Relaxed point defects in Sr5Sn2P6 (Pbam)

Each is one defect in a periodic cell, named by the atoms that it adds and removes. Nearby atoms may have rearranged, and its site needn't be the most stable one. Unless it was free, the lattice is the bulk crystal's, which may come from another functional.

Sr in place of one P atom (P35Sn12Sr31, charge +1), loosely relaxed in r2SCAN:
78
Lattice="-12.2339 0 0 0 0 -12.4378 0 -13.9182 0" pbc="T T T"
Sr -7.662 -12.893 -12.378
P -1.619 -11.242 -12.415
Sr -10.767 -10.601 -12.397
Sr -4.656 -10.301 -12.428
P -7.79 -9.583 -12.434
Sr -1.642 -7.976 -12.419
Sr -6.164 -6.953 -12.408
P -4.502 -4.31 -12.392
Sr -7.465 -3.528 -12.401
Sr -4.599 -0.861 -12.422
Sr -1.755 -3.282 -12.289
Sr -10.74 -6.436 -12.16
Sn -9.716 -1.635 -10.525
P -10.111 -12.942 -10.385
P -5.125 -12.436 -10.353
P -0.959 -5.495 -10.37
P -7.118 -1.425 -10.372
P -2.067 -1.007 -10.352
Sn -2.621 -12.458 -10.347
P -11.253 -8.541 -10.258
Sn -8.728 -8.445 -10.28
P -4.041 -8.016 -10.344
P -8.241 -5.942 -10.338
Sn -3.471 -5.572 -10.316
Sr -7.696 -13.029 -8.34
P -1.634 -11.246 -8.274
Sr -4.649 -10.316 -8.262
Sr -1.518 -7.965 -8.255
Sr -6.122 -6.96 -8.256
P -4.443 -4.299 -8.278
Sr -7.574 -3.58 -8.314
Sr -1.42 -3.342 -8.252
P -10.562 -2.697 -8.257
Sr -4.555 -0.966 -8.29
Sr -12.178 -0.032 -8.302
Sr -10.744 -10.671 -8.249
P -7.741 -9.665 -8.244
Sr -10.658 -5.953 -8.245
Sn -9.576 -1.457 -6.264
P -10.112 -12.901 -6.22
P -5.124 -12.451 -6.203
Sn -2.624 -12.477 -6.209
P -11.237 -8.414 -6.244
Sn -8.731 -8.389 -6.209
P -4.052 -7.998 -6.183
P -8.191 -5.912 -6.203
Sn -3.482 -5.541 -6.201
P -0.989 -5.534 -6.192
P -7.071 -1.453 -6.233
P -2.067 -1.022 -6.21
Sr -10.7 -6.096 -4.314
Sr -7.638 -12.911 -4.181
Sr -10.777 -10.546 -4.178
Sr -7.563 -3.551 -4.165
Sr -1.489 -3.297 -4.212
P -10.535 -2.632 -4.196
Sr -12.165 -13.899 -4.137
P -1.631 -11.239 -4.141
Sr -4.649 -10.296 -4.135
P -7.777 -9.553 -4.085
Sr -1.58 -7.954 -4.138
Sr -6.145 -6.92 -4.117
P -4.455 -4.271 -4.124
Sr -4.539 -0.931 -4.138
P -10.012 -12.62 -2.142
Sn -2.578 -12.473 -2.054
P -5.069 -12.436 -2.063
P -4.021 -7.95 -2.056
Sn -3.492 -5.488 -2.054
P -6.965 -1.418 -2.111
P -11.348 -8.464 -2.049
Sn -8.858 -8.358 -2.047
P -8.436 -5.791 -2
P -0.956 -5.376 -1.992
Sn -9.454 -1.115 -2.009
P -1.984 -1.062 -2.033
Sr -10.836 -3.743 -1.596
Sr -12.142 -13.881 -0.011

Sr in place of one P atom (P35Sn12Sr31, charge +3), loosely relaxed in r2SCAN:
78
Lattice="-12.2339 0 0 0 0 -12.4378 0 -13.9182 0" pbc="T T T"
Sr -6.172 -6.981 -12.38
Sr -7.522 -3.613 -12.411
Sr -1.395 -3.363 -12.402
P -10.536 -2.653 -12.43
Sr -4.503 -0.983 -12.435
P -4.379 -4.334 -12.335
P -10.096 -12.84 -10.364
P -5.078 -12.461 -10.363
Sn -2.607 -12.515 -10.363
Sr -0.863 -9.365 -10.36
Sn -9.005 -8.512 -10.366
P -3.785 -8.137 -10.364
P -8.347 -6.018 -10.36
P -0.757 -5.849 -10.359
Sn -3.308 -5.666 -10.367
Sn -9.544 -1.413 -10.366
P -7.048 -1.444 -10.363
P -2.022 -1.042 -10.361
Sr -6.168 -6.982 -8.35
P -4.376 -4.337 -8.392
Sr -7.577 -12.99 -8.287
P -1.578 -11.213 -8.268
Sr -4.658 -10.3 -8.266
P -7.735 -9.616 -8.293
Sr -7.52 -3.609 -8.315
Sr -1.393 -3.356 -8.319
P -10.535 -2.651 -8.302
Sr -4.507 -0.986 -8.293
Sr -12.179 -0.007 -8.284
Sr -10.606 -5.843 -8.206
Sr -10.524 -10.752 -8.11
Sr -1.703 -7.693 -7.804
P -11.271 -8.425 -6.346
P -10.086 -12.916 -6.181
Sn -2.622 -12.475 -6.169
P -5.101 -12.449 -6.223
Sn -8.735 -8.356 -6.247
P -4.117 -7.905 -6.163
P -8.207 -5.885 -6.232
Sn -3.541 -5.41 -6.178
P -1.008 -5.388 -6.152
Sn -9.546 -1.463 -6.212
P -7.045 -1.466 -6.226
P -2.05 -1.005 -6.236
Sr -10.793 -10.533 -4.151
Sr -12.19 -13.898 -4.147
Sr -7.657 -12.929 -4.145
P -1.642 -11.194 -4.139
Sr -4.695 -10.265 -4.145
P -7.829 -9.591 -4.144
Sr -1.599 -7.86 -4.149
Sr -6.191 -6.905 -4.15
Sr -10.678 -5.94 -4.143
P -4.512 -4.184 -4.142
Sr -7.583 -3.592 -4.146
Sr -1.464 -3.23 -4.145
P -10.562 -2.67 -4.144
Sr -4.584 -0.95 -4.144
P -10.088 -12.911 -2.116
P -5.103 -12.452 -2.066
Sn -2.622 -12.48 -2.113
P -4.122 -7.906 -2.127
P -8.205 -5.886 -2.059
Sn -3.538 -5.411 -2.107
P -1.006 -5.387 -2.138
Sn -9.544 -1.459 -2.078
P -7.044 -1.467 -2.061
Sn -8.738 -8.355 -2.04
P -2.048 -1.009 -2.049
P -11.274 -8.43 -1.949
Sr -1.709 -7.701 -0.483
Sr -10.529 -10.755 -0.177
Sr -10.611 -5.848 -0.086
Sr -7.578 -12.991 -0.004
P -1.574 -11.21 -0.018
Sr -4.662 -10.306 -0.019
P -7.736 -9.621 0.001
Sr -12.179 -0.007 -0.004

Sr in place of one P atom (P35Sn12Sr31, charge +5), loosely relaxed in r2SCAN:
78
Lattice="-12.2339 0 0 0 0 -12.4378 0 -13.9182 0" pbc="T T T"
Sr -0.015 -13.857 -12.408
Sr -10.816 -10.572 -12.406
Sr -4.738 -10.308 -12.412
Sr -1.677 -7.996 -12.421
Sr -6.17 -6.959 -12.42
P -4.498 -4.333 -12.395
Sr -7.426 -3.582 -12.371
Sr -7.687 -12.772 -12.263
Sr -1.752 -3.358 -12.281
Sr -10.784 -6.442 -12.186
Sr -4.485 -0.967 -12.243
P -10.162 -12.886 -10.359
P -4.069 -8.042 -10.366
P -8.267 -5.903 -10.364
P -0.967 -5.53 -10.37
P -7.073 -1.39 -10.389
P -5.153 -12.486 -10.341
Sn -2.641 -12.49 -10.316
P -11.278 -8.546 -10.269
Sn -8.756 -8.423 -10.287
Sn -3.487 -5.597 -10.307
Sn -9.573 -1.422 -10.323
P -2.033 -1.036 -10.324
Sr -7.643 -12.917 -8.29
P -1.651 -11.247 -8.276
Sr -4.652 -10.287 -8.255
P -7.756 -9.642 -8.252
Sr -1.544 -7.98 -8.265
Sr -6.128 -6.967 -8.261
Sr -10.674 -5.982 -8.258
P -4.442 -4.308 -8.276
Sr -7.555 -3.636 -8.3
Sr -1.421 -3.379 -8.266
P -10.536 -2.676 -8.3
Sr -12.217 -0.011 -8.274
Sr -10.77 -10.612 -8.227
Sr -4.502 -1.01 -8.245
Sn -9.535 -1.377 -6.296
P -7.047 -1.419 -6.27
P -10.144 -12.857 -6.23
P -5.113 -12.469 -6.218
Sn -2.615 -12.491 -6.214
P -11.262 -8.434 -6.219
Sn -8.755 -8.386 -6.213
P -4.054 -8.021 -6.182
P -8.205 -5.902 -6.201
Sn -3.483 -5.564 -6.213
P -0.982 -5.552 -6.2
P -2.01 -1.039 -6.222
Sr -7.659 -12.758 -4.359
Sr -10.712 -6.112 -4.324
Sr -4.434 -1.043 -4.337
Sr -7.495 -3.59 -4.225
Sr -1.474 -3.346 -4.234
P -10.39 -2.516 -4.176
Sr -12.164 -13.906 -4.13
P -1.744 -11.304 -4.058
Sr -10.818 -10.548 -4.148
Sr -4.697 -10.292 -4.147
P -7.812 -9.535 -4.077
Sr -1.597 -7.963 -4.139
Sr -6.14 -6.927 -4.12
P -4.431 -4.292 -4.129
P -10.055 -12.753 -2.066
P -5.409 -12.748 -2.095
Sn -2.662 -12.657 -2.072
P -11.361 -8.474 -2.055
P -4.031 -7.979 -2.062
Sn -3.484 -5.511 -2.058
Sn -9.124 -1.083 -2.08
P -6.501 -0.874 -2.098
Sn -8.875 -8.332 -2.045
P -8.48 -5.721 -2.01
P -0.934 -5.37 -2
P -2.006 -1.155 -2.028
Sr -10.82 -3.701 -1.653
P -1.779 -11.308 -0.045
P -7.832 -9.56 -0.002

Sr in place of one P atom (P35Sn12Sr31, charge +2, atomic moments summing to 0.5 μB), loosely relaxed in r2SCAN:
78
Lattice="-12.2339 0 0 0 0 -12.4378 0 -13.9182 0" pbc="T T T"
Sr -12.193 -13.863 -12.419
Sr -7.649 -12.878 -12.377
P -1.635 -11.241 -12.423
Sr -10.777 -10.594 -12.385
Sr -4.665 -10.311 -12.431
P -7.799 -9.585 -12.436
Sr -1.654 -7.982 -12.42
Sr -6.162 -6.966 -12.409
P -4.499 -4.316 -12.394
Sr -7.452 -3.57 -12.379
Sr -4.578 -0.865 -12.402
Sr -1.761 -3.288 -12.298
Sr -10.749 -6.46 -12.157
Sn -9.656 -1.547 -10.484
P -10.107 -12.916 -10.378
P -0.95 -5.491 -10.384
P -7.097 -1.425 -10.375
Sn -2.631 -12.457 -10.349
P -5.134 -12.438 -10.346
P -11.257 -8.546 -10.252
Sn -8.732 -8.443 -10.28
P -4.041 -8.017 -10.349
P -8.245 -5.935 -10.339
Sn -3.465 -5.575 -10.315
P -2.066 -1.009 -10.345
Sr -7.669 -12.997 -8.326
P -1.639 -11.249 -8.278
Sr -4.647 -10.305 -8.261
Sr -1.524 -7.962 -8.257
Sr -6.118 -6.96 -8.257
P -4.439 -4.294 -8.282
Sr -7.56 -3.591 -8.303
Sr -1.42 -3.353 -8.262
P -10.55 -2.687 -8.286
Sr -4.544 -0.969 -8.278
Sr -12.188 -0.02 -8.297
Sr -10.75 -10.66 -8.238
P -7.741 -9.66 -8.245
Sr -10.664 -5.965 -8.25
Sn -9.56 -1.43 -6.277
P -10.107 -12.888 -6.212
P -5.124 -12.452 -6.205
Sn -2.627 -12.467 -6.208
P -11.242 -8.425 -6.238
Sn -8.736 -8.392 -6.209
P -4.05 -7.996 -6.185
P -8.198 -5.911 -6.202
Sn -3.477 -5.542 -6.209
P -0.98 -5.53 -6.194
P -7.062 -1.447 -6.225
P -2.065 -1.019 -6.216
Sr -10.706 -6.12 -4.318
Sr -7.616 -12.878 -4.205
Sr -10.788 -10.548 -4.17
Sr -7.55 -3.567 -4.169
Sr -1.494 -3.303 -4.214
P -10.525 -2.596 -4.186
Sr -4.516 -0.943 -4.158
Sr -12.191 -13.888 -4.147
P -1.642 -11.242 -4.129
Sr -4.651 -10.295 -4.135
P -7.787 -9.556 -4.08
Sr -1.586 -7.958 -4.142
Sr -6.143 -6.928 -4.119
P -4.451 -4.273 -4.129
P -10.046 -12.671 -2.111
P -5.096 -12.465 -2.07
Sn -2.597 -12.483 -2.054
P -4.025 -7.955 -2.058
Sn -3.495 -5.495 -2.058
P -6.962 -1.405 -2.078
Sn -9.415 -1.123 -2.093
P -11.348 -8.477 -2.047
Sn -8.86 -8.355 -2.044
P -8.447 -5.783 -2.002
P -0.957 -5.381 -2
P -1.986 -1.063 -2.035
Sr -10.837 -3.78 -1.607

Sr in place of one P atom (P35Sn12Sr31, charge +4, atomic moments summing to 0.5 μB), loosely relaxed in r2SCAN:
78
Lattice="-12.2339 0 0 0 0 -12.4378 0 -13.9182 0" pbc="T T T"
Sr -0.009 -13.853 -12.397
Sr -10.809 -10.585 -12.401
Sr -4.729 -10.307 -12.409
Sr -1.667 -7.99 -12.406
Sr -6.17 -6.964 -12.414
P -4.494 -4.327 -12.388
Sr -7.435 -3.582 -12.376
Sr -7.686 -12.789 -12.251
Sr -1.736 -3.347 -12.258
Sr -10.782 -6.421 -12.187
Sr -4.494 -0.953 -12.225
P -10.161 -12.897 -10.366
P -4.072 -8.039 -10.352
P -8.261 -5.912 -10.358
P -0.974 -5.534 -10.352
Sn -9.654 -1.504 -10.449
P -7.105 -1.423 -10.394
P -5.149 -12.456 -10.329
Sn -2.644 -12.473 -10.314
P -11.273 -8.541 -10.27
Sn -8.753 -8.425 -10.291
Sn -3.487 -5.595 -10.297
P -2.048 -1.023 -10.314
Sr -7.691 -12.977 -8.328
P -1.647 -11.242 -8.272
P -7.762 -9.648 -8.251
Sr -1.54 -7.977 -8.254
Sr -6.136 -6.96 -8.255
Sr -10.675 -5.978 -8.251
P -4.453 -4.305 -8.271
Sr -7.575 -3.621 -8.311
Sr -1.428 -3.375 -8.251
P -10.558 -2.689 -8.316
Sr -12.201 -0.016 -8.282
Sr -10.767 -10.631 -8.234
Sr -4.662 -10.293 -8.247
Sr -4.529 -0.996 -8.25
Sn -9.564 -1.409 -6.316
P -7.066 -1.438 -6.255
P -10.14 -12.873 -6.227
P -5.107 -12.461 -6.207
Sn -2.609 -12.49 -6.213
P -11.26 -8.438 -6.218
Sn -8.755 -8.389 -6.206
P -4.062 -8.017 -6.176
P -8.206 -5.908 -6.2
Sn -3.493 -5.56 -6.208
P -0.995 -5.561 -6.192
P -2.017 -1.036 -6.229
Sr -7.638 -12.749 -4.383
Sr -10.711 -6.098 -4.318
Sr -4.43 -1.042 -4.334
Sr -7.529 -3.602 -4.229
Sr -1.466 -3.343 -4.236
P -10.455 -2.585 -4.234
P -1.717 -11.301 -4.067
Sr -10.811 -10.562 -4.148
Sr -4.676 -10.285 -4.147
P -7.807 -9.539 -4.071
Sr -1.584 -7.962 -4.138
Sr -6.145 -6.928 -4.118
P -4.439 -4.29 -4.117
Sr -12.154 -0.007 -4.136
P -10.049 -12.791 -2.071
P -5.35 -12.672 -2.083
Sn -2.646 -12.645 -2.071
P -4.019 -7.966 -2.058
Sn -9.046 -1.091 -2.113
P -6.455 -0.786 -2.082
P -11.36 -8.483 -2.05
Sn -8.876 -8.33 -2.042
P -8.48 -5.726 -2.007
Sn -3.467 -5.499 -2.047
P -0.915 -5.35 -1.988
P -2.002 -1.152 -2.025
Sr -10.815 -3.623 -1.638
P -1.76 -11.298 -0.04
P -7.827 -9.566 -0.005

Sr in place of one Sn atom (P36Sn11Sr31, charge -2), loosely relaxed in r2SCAN:
78
Lattice="-12.2339 0 0 0 0 -12.4378 0 -13.9182 0" pbc="T T T"
Sr -7.723 -12.985 -12.376
Sr -10.772 -10.55 -12.403
Sr -6.109 -6.957 -12.432
Sr -4.569 -0.969 -12.384
P -10.175 -12.692 -10.366
Sn -2.617 -12.47 -10.37
P -5.113 -12.39 -10.367
Sn -8.761 -8.359 -10.367
P -11.263 -8.31 -10.368
P -4.007 -7.979 -10.365
P -8.185 -5.887 -10.364
Sn -3.471 -5.495 -10.369
P -0.973 -5.481 -10.366
Sr -9.73 -1.638 -10.37
P -6.84 -1.566 -10.368
P -2.025 -1.023 -10.361
Sr -7.727 -12.981 -8.357
Sr -12.198 -13.896 -8.264
P -1.66 -11.229 -8.278
Sr -10.776 -10.547 -8.332
Sr -4.66 -10.289 -8.288
P -7.769 -9.617 -8.297
Sr -1.537 -7.908 -8.288
Sr -6.111 -6.958 -8.298
P -4.454 -4.294 -8.272
Sr -7.534 -3.584 -8.259
Sr -4.575 -0.971 -8.346
Sr -10.663 -5.943 -8.25
Sr -1.438 -3.344 -8.242
P -10.686 -2.845 -7.943
P -10.133 -12.871 -6.203
Sn -2.657 -12.48 -6.217
P -5.153 -12.443 -6.23
P -11.25 -8.387 -6.208
Sn -8.749 -8.404 -6.215
P -4.042 -8.022 -6.218
P -8.181 -5.939 -6.212
Sn -3.491 -5.547 -6.209
P -1.01 -5.545 -6.186
Sn -9.613 -1.465 -6.184
P -7.094 -1.437 -6.193
P -2.103 -1.024 -6.208
Sr -7.696 -12.962 -4.148
P -1.665 -11.238 -4.145
Sr -10.779 -10.573 -4.148
Sr -4.675 -10.313 -4.149
P -7.774 -9.656 -4.146
Sr -1.559 -7.942 -4.143
Sr -6.122 -6.978 -4.149
Sr -10.679 -5.97 -4.15
P -4.472 -4.296 -4.144
Sr -7.582 -3.607 -4.148
Sr -1.445 -3.337 -4.147
P -10.566 -2.651 -4.144
Sr -4.586 -0.961 -4.146
Sr -12.228 0 -4.147
P -10.134 -12.872 -2.093
Sn -2.657 -12.482 -2.073
P -5.153 -12.443 -2.066
P -11.256 -8.39 -2.084
Sn -8.754 -8.406 -2.078
P -4.042 -8.023 -2.08
P -8.18 -5.942 -2.083
Sn -3.488 -5.548 -2.081
P -1.007 -5.54 -2.106
Sn -9.612 -1.464 -2.106
P -7.092 -1.436 -2.1
P -2.102 -1.026 -2.084
P -10.691 -2.847 -0.354
Sr -12.2 -13.897 -0.03
P -1.655 -11.224 -0.019
Sr -4.657 -10.289 -0.005
P -7.769 -9.618 0.001
Sr -1.541 -7.904 0.001
Sr -10.66 -5.944 -0.049
P -4.457 -4.289 -0.024
Sr -7.537 -3.586 -0.037
Sr -1.44 -3.341 -0.048

Sr in place of one Sn atom (P36Sn11Sr31, charge -1, atomic moments summing to 0.4 μB), loosely relaxed in r2SCAN:
78
Lattice="-12.2339 0 0 0 0 -12.4378 0 -13.9182 0" pbc="T T T"
P -1.709 -11.253 -12.422
Sr -10.801 -10.539 -12.399
P -7.781 -9.607 -12.431
Sr -1.553 -7.909 -12.434
P -10.175 -12.671 -10.365
P -5.23 -12.58 -10.369
Sn -2.654 -12.555 -10.368
P -11.259 -8.289 -10.367
Sn -8.763 -8.337 -10.368
P -4.022 -8 -10.365
P -8.17 -5.854 -10.365
Sn -3.473 -5.507 -10.37
P -0.981 -5.502 -10.365
Sr -9.627 -1.557 -10.37
P -6.692 -1.304 -10.365
P -2.044 -1.07 -10.363
Sr -12.194 -13.905 -8.281
Sr -7.741 -12.913 -8.282
P -1.71 -11.258 -8.309
Sr -10.804 -10.537 -8.335
Sr -4.69 -10.316 -8.294
P -7.781 -9.605 -8.303
Sr -1.549 -7.914 -8.29
Sr -6.112 -6.964 -8.294
Sr -10.658 -5.939 -8.255
P -4.448 -4.303 -8.271
Sr -7.52 -3.588 -8.228
Sr -1.409 -3.359 -8.244
Sr -4.518 -1.02 -8.228
P -10.639 -2.823 -7.994
P -10.147 -12.871 -6.206
Sn -2.658 -12.48 -6.21
P -5.155 -12.446 -6.222
P -11.251 -8.381 -6.211
Sn -8.751 -8.394 -6.219
P -4.044 -8.032 -6.224
P -8.184 -5.925 -6.213
Sn -3.49 -5.555 -6.203
P -1.009 -5.55 -6.194
Sn -9.623 -1.465 -6.181
P -7.1 -1.44 -6.194
P -2.085 -1.025 -6.198
Sr -12.22 -13.912 -4.15
Sr -10.781 -10.574 -4.151
Sr -10.689 -5.965 -4.151
Sr -7.707 -12.964 -4.148
P -1.665 -11.237 -4.144
Sr -4.676 -10.308 -4.149
P -7.781 -9.644 -4.146
Sr -1.555 -7.944 -4.144
Sr -6.122 -6.975 -4.149
P -4.475 -4.301 -4.142
Sr -7.587 -3.61 -4.148
Sr -1.45 -3.349 -4.148
P -10.575 -2.658 -4.142
Sr -4.589 -0.961 -4.147
P -10.148 -12.87 -2.094
Sn -2.661 -12.481 -2.079
P -5.157 -12.445 -2.075
P -11.256 -8.385 -2.085
Sn -8.755 -8.394 -2.075
P -4.042 -8.036 -2.074
P -8.182 -5.925 -2.082
Sn -3.488 -5.558 -2.084
P -1.006 -5.545 -2.1
Sn -9.622 -1.464 -2.106
P -7.097 -1.44 -2.099
P -2.082 -1.026 -2.095
P -10.645 -2.825 -0.299
Sr -7.524 -3.589 -0.068
Sr -4.515 -1.016 -0.064
Sr -12.194 -13.904 -0.012
Sr -7.742 -12.915 -0.014
Sr -4.688 -10.315 0.001
Sr -6.109 -6.962 0
Sr -10.657 -5.941 -0.046
P -4.452 -4.297 -0.026
Sr -1.413 -3.358 -0.045

Sn in place of one Sr atom (P36Sn13Sr29, charge +2), relaxed in r2SCAN:
78
Lattice="-12.2339 0 0 0 0 -12.4378 0 -13.9182 0" pbc="T T T"
P -1.551 -11.188 -12.434
Sn -10.891 -10.628 -12.411
P -7.896 -9.714 -12.434
Sr -1.587 -7.941 -12.434
P -11.294 -8.78 -10.565
P -10.148 -12.771 -10.4
P -5.081 -12.451 -10.377
Sn -2.579 -12.467 -10.35
Sn -8.779 -8.433 -10.372
P -4.051 -8.006 -10.372
P -8.32 -5.958 -10.36
Sn -3.441 -5.557 -10.371
P -0.911 -5.549 -10.352
Sn -9.588 -1.401 -10.401
P -7.1 -1.416 -10.373
P -2.054 -1.026 -10.368
Sr -0.016 -13.905 -8.276
Sr -7.625 -12.92 -8.28
P -1.651 -11.229 -8.267
Sr -4.661 -10.29 -8.286
P -7.801 -9.621 -8.288
Sr -1.593 -7.955 -8.271
Sr -6.129 -6.949 -8.29
P -4.44 -4.29 -8.328
Sr -7.549 -3.592 -8.301
Sr -1.456 -3.34 -8.298
P -10.567 -2.626 -8.313
Sr -4.539 -0.967 -8.295
Sr -10.781 -10.61 -8.227
Sr -10.692 -5.859 -8.224
P -10.111 -12.894 -6.226
Sn -2.646 -12.486 -6.217
P -5.147 -12.45 -6.222
P -11.268 -8.373 -6.213
Sn -8.763 -8.357 -6.212
P -4.041 -7.982 -6.218
P -8.209 -5.884 -6.221
Sn -3.483 -5.512 -6.225
P -0.977 -5.5 -6.22
P -7.064 -1.465 -6.219
Sn -9.56 -1.434 -6.227
P -2.097 -1.042 -6.22
Sr -0.015 -13.91 -4.166
Sr -7.629 -12.932 -4.161
P -1.652 -11.228 -4.17
Sr -10.779 -10.615 -4.205
Sr -1.595 -7.964 -4.163
Sr -10.693 -5.849 -4.228
Sr -4.669 -10.295 -4.148
P -7.803 -9.625 -4.14
Sr -6.133 -6.954 -4.144
P -4.435 -4.295 -4.115
Sr -7.548 -3.594 -4.143
Sr -1.452 -3.339 -4.142
P -10.563 -2.63 -4.141
Sr -4.535 -0.967 -4.14
P -10.149 -12.796 -2.06
P -5.086 -12.454 -2.06
Sn -2.583 -12.465 -2.088
Sn -8.784 -8.437 -2.059
P -4.051 -8.008 -2.07
P -8.329 -5.961 -2.081
Sn -3.443 -5.559 -2.067
P -0.91 -5.557 -2.087
Sn -9.588 -1.405 -2.051
P -7.096 -1.427 -2.071
P -2.055 -1.023 -2.066
P -11.292 -8.813 -1.848
Sr -12.219 -13.879 -0.007
Sr -7.685 -12.91 -0.012
Sr -4.667 -10.295 0
Sr -6.148 -6.958 -0.002
Sr -10.71 -6.01 -0.001
P -4.43 -4.309 0
Sr -7.581 -3.596 -0.003
Sr -1.429 -3.346 -0.002
P -10.576 -2.657 -0.004
Sr -4.537 -0.939 0

Sn in place of one Sr atom (P36Sn13Sr29, charge +1, atomic moments summing to 0.5 μB), loosely relaxed in r2SCAN:
78
Lattice="-12.2339 0 0 0 0 -12.4378 0 -13.9182 0" pbc="T T T"
P -1.609 -11.169 -12.436
Sn -10.951 -10.516 -12.42
P -7.835 -9.665 -12.435
Sr -1.59 -7.918 -12.435
P -11.288 -8.647 -10.524
Sn -2.602 -12.464 -10.356
P -5.103 -12.449 -10.374
Sn -8.764 -8.422 -10.374
P -4.04 -7.997 -10.364
P -8.286 -5.946 -10.357
Sn -3.446 -5.539 -10.375
P -0.926 -5.517 -10.358
Sn -9.585 -1.439 -10.367
P -7.086 -1.445 -10.366
P -2.059 -1.016 -10.374
P -10.126 -12.863 -10.342
Sr -7.644 -12.951 -8.285
P -1.648 -11.236 -8.275
Sr -10.775 -10.616 -8.273
Sr -4.661 -10.301 -8.289
P -7.793 -9.633 -8.294
Sr -1.581 -7.951 -8.278
Sr -6.127 -6.956 -8.289
P -4.444 -4.292 -8.316
Sr -7.554 -3.608 -8.295
Sr -1.453 -3.338 -8.293
P -10.568 -2.682 -8.289
Sr -4.546 -0.968 -8.3
Sr -0.001 -0.011 -8.285
Sr -10.688 -5.918 -8.246
P -10.122 -12.902 -6.226
P -5.146 -12.455 -6.223
Sn -2.646 -12.482 -6.219
P -11.264 -8.407 -6.214
Sn -8.763 -8.383 -6.214
P -4.038 -7.991 -6.219
P -8.213 -5.91 -6.22
Sn -3.483 -5.519 -6.222
P -0.981 -5.51 -6.219
Sn -9.573 -1.452 -6.223
P -7.075 -1.473 -6.219
P -2.1 -1.038 -6.219
Sr -7.647 -12.959 -4.155
P -1.649 -11.236 -4.164
Sr -10.774 -10.621 -4.162
Sr -4.665 -10.305 -4.151
Sr -1.581 -7.957 -4.158
Sr -10.689 -5.905 -4.207
P -10.566 -2.683 -4.155
Sr 0.001 -0.013 -4.158
P -7.795 -9.633 -4.138
Sr -6.13 -6.956 -4.148
P -4.441 -4.294 -4.124
Sr -7.552 -3.608 -4.146
Sr -1.452 -3.336 -4.146
Sr -4.546 -0.967 -4.138
P -10.127 -12.874 -2.108
P -5.105 -12.451 -2.066
Sn -2.602 -12.465 -2.083
Sn -8.769 -8.425 -2.057
P -4.04 -7.998 -2.078
P -8.294 -5.948 -2.081
Sn -3.446 -5.541 -2.064
P -0.924 -5.521 -2.082
Sn -9.583 -1.44 -2.078
P -7.083 -1.449 -2.074
P -2.059 -1.015 -2.061
P -11.289 -8.674 -1.897
Sr -12.169 -13.82 -0.004
Sr -7.749 -12.894 -0.007
Sr -4.672 -10.292 0
Sr -6.134 -6.947 -0.001
Sr -10.696 -5.976 -0.002
P -4.434 -4.291 -0.001
Sr -7.58 -3.597 -0.002
Sr -1.426 -3.311 -0.001
P -10.572 -2.662 -0.002
Sr -4.565 -0.925 -0.001
